Relaxed structures from a DFT study of a free-standing (101) film of 6 cation layers cut from rutile (P42/mnm) TiO2; 2×1 cell, with 2 × (O added as a peroxide) on each face per 50 Å² cell

They can include metastable forms, forms that only their symmetry keeps from distorting, and reference structures, such as a clean host or a free molecule. Many lattices were held, and may come from another functional. Learned potentials proposed many of the starting structures, and made any amorphous part.

A film (52 O and 24 Ti atoms), relaxed in r2SCAN+rVV10:
76
Lattice="9.1678 0 0 0 5.4515 0 0 0 29" pbc="T T F"
O 5.081 0.975 7.01
O 6.388 3.702 7.01
O 8.038 1.092 7.534
O 3.432 3.818 7.538
O 3.789 1.053 7.667
O 7.68 3.778 7.665
Ti 4.786 2.67 8.132
Ti 6.684 5.396 8.134
Ti 9.014 2.311 8.457
Ti 2.449 5.037 8.458
O 1.434 1.302 8.876
O 0.865 4.025 8.874
O 5.993 1.521 9.218
O 5.478 4.246 9.217
O 3.696 2.577 9.954
O 7.776 5.299 9.955
O 8.329 2.514 10.093
O 3.131 5.237 10.094
Ti 2.318 1.538 10.701
Ti 9.153 4.241 10.71
Ti 6.83 1.256 10.834
Ti 4.635 4 10.831
O 0.869 0.267 11.489
O 1.425 2.991 11.476
O 5.491 0.184 11.582
O 5.973 2.913 11.589
O 3.187 1.455 12.441
O 8.276 4.183 12.442
O 7.788 1.453 12.556
O 3.674 4.176 12.555
Ti 0.029 0.274 13.239
Ti 4.535 0.239 13.288
Ti 2.29 2.964 13.274
Ti 6.919 2.991 13.263
O 0.901 1.819 14.005
O 5.493 1.824 14.024
O 1.367 4.535 14.004
O 5.998 4.559 14.029
O 3.676 0.32 14.976
O 8.269 0.325 14.995
O 3.172 3.036 14.971
O 7.802 3.06 14.996
Ti 4.635 1.905 15.712
Ti 2.25 4.605 15.737
Ti 6.88 4.631 15.727
Ti 9.141 1.87 15.761
O 1.382 0.691 16.444
O 5.495 3.42 16.445
O 5.983 0.69 16.558
O 0.893 3.413 16.558
O 3.679 1.96 17.418
O 3.196 4.682 17.411
O 8.301 1.877 17.511
O 7.744 4.604 17.524
Ti 2.339 0.888 18.166
Ti 4.534 3.595 18.169
Ti 6.852 0.606 18.299
Ti 0.017 3.354 18.289
O 6.04 2.359 18.906
O 0.84 5.081 18.907
O 1.394 2.297 19.045
O 5.473 5.019 19.046
O 3.176 0.623 19.783
O 3.692 3.349 19.783
O 7.735 0.842 20.124
O 8.305 3.571 20.126
Ti 6.721 2.559 20.542
Ti 0.156 5.284 20.543
Ti 2.486 2.199 20.867
Ti 4.384 4.926 20.868
O 5.38 1.092 21.333
O 1.491 3.818 21.335
O 1.131 1.052 21.466
O 5.739 3.778 21.462
O 4.089 1.17 21.99
O 2.782 3.894 21.99
